Relaxed surfaces of PrRe4B4 (P42/n)

Miller indices refer to the conventional cell with roughly a = 7.5 Å, c = 4.2 Å. A slab's termination, or an adsorbate's site, needn't be the most stable one. Unless it was free, the lattice is the bulk crystal's, which may come from another functional.

A (110) slab (16 B, 4 Pr and 16 Re atoms), relaxed in r2SCAN:
36
Lattice="4.2207 0 0 0 10.573 0 0 0 26.133" pbc="T T F"
Pr 2.111 10.533 7.771
B 2.598 2.519 8.722
B 1.669 7.968 8.738
Re 0.471 2.511 9.146
Re 3.794 7.999 9.164
B 3.73 6.005 10.232
Re 2.591 3.98 10.347
B 0.501 4.52 10.318
B 0.522 0.727 10.413
Re 1.633 6.521 10.404
Re 1.663 9.314 10.529
B 3.765 9.825 10.513
Re 2.632 1.211 10.577
Re 0.495 2.676 11.775
Re 3.754 7.935 11.78
B 2.619 2.576 12.332
B 1.621 7.805 12.316
Pr 3.377 5.283 12.989
Pr 0.844 0.004 13.144
B 1.602 2.71 13.801
B 2.6 8.055 13.817
Re 3.726 2.61 14.358
Re 0.466 7.925 14.353
Re 1.589 4.076 15.556
B 0.456 6.035 15.62
Re 2.558 6.545 15.604
B 3.699 4.56 15.72
Re 2.587 9.338 15.729
B 3.72 0.767 15.815
Re 1.63 1.306 15.786
B 0.491 9.855 15.901
Re 3.75 2.776 16.987
Re 0.426 7.86 16.969
B 1.623 2.768 17.411
B 2.551 7.891 17.395
Pr 2.109 5.327 18.362

A (110) slab (16 B, 4 Pr and 16 Re atoms), relaxed in r2SCAN with the first 10 atoms held:
36
Lattice="4.2207 0 0 0 10.573 0 0 0 25.4017" pbc="T T F"
Re 0.487 2.687 11.783
Re 3.733 7.974 11.783
B 2.617 2.541 12.335
B 1.603 7.827 12.335
Pr 1.055 0 13.067
Pr 3.166 5.287 13.067
B 1.603 2.746 13.798
B 2.617 8.032 13.798
Re 3.733 2.599 14.35
Re 0.487 7.886 14.35
Pr 2.841 5.087 7.754
Pr 1.38 10.373 7.754
B 2.585 2.505 8.617
B 1.636 7.792 8.617
Re 0.472 2.673 9.1
Re 3.749 7.96 9.1
B 0.514 0.798 10.385
Re 2.541 4.051 10.438
B 0.445 4.556 10.422
B 3.707 6.084 10.385
Re 1.68 9.338 10.438
B 3.776 9.842 10.422
Re 2.625 1.27 10.47
Re 1.596 6.557 10.47
B 3.721 0.713 15.718
Re 1.611 1.264 15.728
Re 1.588 4.038 15.667
B 0.5 6 15.718
Re 2.61 6.55 15.728
Re 2.633 9.324 15.667
B 3.696 4.552 15.804
B 0.525 9.838 15.804
Re 3.729 2.638 16.921
Re 0.492 7.925 16.921
B 1.603 2.665 17.354
B 2.618 7.951 17.354

A (100) slab (16 B, 4 Pr and 16 Re atoms), relaxed in r2SCAN:
36
Lattice="4.2207 0 0 0 7.4763 0 0 0 29.6232" pbc="T T F"
B 0.479 4.355 7.99
B 2.58 6.793 8.019
Re 2.587 4.59 8.388
Re 0.472 6.417 8.355
Pr 0.453 1.861 8.925
Re 2.609 6.61 10.186
Re 0.49 4.67 10.31
B 2.615 4.166 10.516
B 0.511 6.917 10.671
B 3.723 0.593 11.561
B 1.64 3.219 11.651
Re 1.633 0.95 11.968
Re 3.773 2.834 11.999
Pr 2.855 5.62 12.935
Re 3.756 0.913 13.94
Re 1.627 2.832 13.902
B 1.624 0.483 14.22
B 3.722 3.165 14.355
B 0.499 4.312 15.269
B 2.597 6.994 15.404
Re 2.594 4.644 15.721
Re 0.465 6.563 15.683
Pr 1.365 1.856 16.688
Re 0.447 4.642 17.624
Re 2.588 6.527 17.655
B 2.581 4.258 17.972
B 0.497 6.883 18.063
B 3.71 0.559 18.952
B 1.606 3.31 19.107
Re 3.73 2.807 19.314
Re 1.611 0.866 19.437
Pr 3.767 5.615 20.698
Re 1.634 2.886 21.235
Re 3.748 1.059 21.268
B 1.64 0.683 21.605
B 3.742 3.121 21.633

A (130) slab (40 B, 10 Pr and 40 Re atoms), relaxed in r2SCAN:
90
Lattice="4.2207 0 0 0 23.642 0 0 0 26.1645" pbc="T T F"
B 0.468 4.999 8.01
B 1.582 8.934 7.952
B 3.753 16.82 8.01
B 2.639 20.755 7.952
Pr 0.054 2.187 8.069
Pr 4.167 14.008 8.069
Re 3.694 9.403 8.239
Re 0.527 21.224 8.239
Re 2.573 5.247 8.401
Re 1.648 17.068 8.401
B 2.533 7.503 8.518
Re 1.589 11.141 8.538
B 1.688 19.324 8.518
Re 2.632 22.962 8.538
Re 0.426 7.112 8.896
Re 3.795 18.933 8.896
B 3.692 11.296 9.174
B 0.528 23.117 9.174
B 3.728 0.386 10.224
Re 0.515 4.647 10.183
B 0.493 12.207 10.224
Re 3.706 16.468 10.183
B 2.63 4.161 10.335
B 1.591 15.982 10.335
Re 1.657 0.646 10.691
Re 2.593 6.441 10.746
Re 2.564 12.467 10.691
Re 1.628 18.262 10.746
Pr 1.542 9.424 10.753
Pr 2.678 21.245 10.753
B 1.66 2.916 11.109
B 2.561 14.737 11.109
Re 3.788 2.399 11.237
B 0.501 6.722 11.192
Re 0.432 14.22 11.237
B 3.72 18.543 11.192
B 3.743 7.513 12.472
B 0.478 19.334 12.472
Re 0.459 11.814 12.565
Re 3.761 23.635 12.565
B 2.6 11.281 12.667
B 1.621 23.102 12.667
Re 1.657 1.889 13.107
Pr 3.512 4.728 13.082
Re 1.657 7.568 13.057
Re 2.564 13.71 13.107
Pr 0.708 16.549 13.082
Re 2.564 19.389 13.057
B 1.621 9.997 13.497
B 2.6 21.818 13.497
Re 3.761 9.464 13.599
Re 0.459 21.285 13.599
B 3.743 1.944 13.693
B 0.478 13.765 13.693
Re 3.788 7.058 14.927
Re 0.432 18.879 14.927
B 0.501 2.735 14.973
B 3.72 14.556 14.973
B 1.66 6.54 15.056
B 2.561 18.361 15.056
Pr 1.542 0.033 15.412
Re 2.593 3.015 15.419
Pr 2.678 11.854 15.412
Re 1.628 14.836 15.419
Re 1.657 8.811 15.473
Re 2.564 20.632 15.473
B 2.63 5.296 15.829
B 1.591 17.117 15.829
B 3.728 9.071 15.941
B 0.493 20.892 15.941
Re 0.515 4.81 15.982
Re 3.706 16.631 15.982
B 0.528 9.982 16.991
B 3.692 21.803 16.991
Re 0.426 2.345 17.268
Re 3.795 14.166 17.268
B 2.533 1.954 17.647
Re 2.632 10.137 17.627
B 1.688 13.775 17.647
Re 1.589 21.958 17.627
Re 2.573 4.21 17.763
Re 1.648 16.031 17.763
Re 3.694 0.054 17.925
Re 0.527 11.875 17.925
Pr 0.054 7.27 18.096
Pr 4.167 19.091 18.096
B 1.582 0.523 18.212
B 0.468 4.457 18.154
B 2.639 12.344 18.212
B 3.753 16.278 18.154

A (310) slab (40 B, 10 Pr and 40 Re atoms), relaxed in r2SCAN with the first 26 atoms held:
90
Lattice="4.2207 0 0 0 23.642 0 0 0 26.244" pbc="T T F"
B 1.603 3.782 11.24
B 2.617 15.603 11.24
Re 2.598 8.221 11.371
Re 1.623 20.042 11.371
Re 2.598 10.693 12.508
Re 1.623 22.514 12.508
B 2.617 3.311 12.64
B 1.603 15.132 12.64
B 0.507 11.121 12.887
B 3.714 22.942 12.887
Re 0.487 2.933 13.068
Pr 1.055 5.91 13.122
Re 3.733 14.754 13.068
Pr 3.166 17.731 13.122
Re 0.487 8.888 13.176
Re 3.733 20.709 13.176
B 0.507 0.7 13.357
B 3.714 12.521 13.357
B 2.617 8.51 13.604
B 1.603 20.331 13.604
Re 2.598 1.128 13.736
Re 1.623 12.949 13.736
Re 2.598 3.6 14.873
Re 1.623 15.421 14.873
B 1.603 8.039 15.004
B 2.617 19.86 15.004
Re 2.66 1.097 7.971
Re 1.561 12.918 7.971
B 1.675 5.546 8.08
B 2.546 17.367 8.08
Pr 2.247 8.299 8.203
Pr 1.973 20.12 8.203
B 0.561 1.718 8.301
B 3.66 13.539 8.301
Re 3.797 5.361 8.486
Re 0.424 17.182 8.486
B 3.719 3.078 8.595
B 0.501 14.899 8.595
Re 3.659 11.395 8.709
Re 0.562 23.216 8.709
B 1.562 10.943 8.889
B 2.659 22.764 8.889
Re 1.63 3.51 8.96
Re 2.591 15.331 8.96
Re 1.652 5.968 10.252
B 2.538 10.311 10.289
Re 2.569 17.789 10.252
B 1.683 22.132 10.289
B 3.742 6.444 10.499
B 0.479 18.265 10.499
Re 0.42 10.007 10.677
Re 3.8 21.828 10.677
Pr 3.066 1.206 10.775
Re 3.739 4.188 10.829
Pr 1.155 13.027 10.775
Re 0.481 16.009 10.829
B 0.501 7.805 11.022
B 3.719 19.626 11.022
B 0.501 4.016 15.222
B 3.719 15.837 15.222
Re 3.739 7.633 15.415
Re 0.481 19.453 15.415
Pr 3.066 10.615 15.469
Pr 1.155 22.436 15.469
Re 0.42 1.814 15.567
Re 3.8 13.635 15.567
B 3.742 5.377 15.745
B 0.479 17.198 15.745
B 2.538 1.51 15.955
Re 1.652 5.853 15.992
B 1.683 13.331 15.955
Re 2.569 17.674 15.992
Re 1.63 8.311 17.284
Re 2.591 20.132 17.284
B 1.562 0.878 17.355
B 2.659 12.699 17.355
Re 3.659 0.426 17.535
Re 0.562 12.247 17.535
B 3.719 8.742 17.649
B 0.501 20.563 17.649
Re 3.797 6.46 17.758
Re 0.424 18.281 17.758
B 0.561 10.103 17.943
B 3.66 21.924 17.943
Pr 2.247 3.522 18.041
Pr 1.973 15.343 18.041
B 1.675 6.275 18.164
B 2.546 18.096 18.164
Re 2.66 10.724 18.273
Re 1.561 22.545 18.273
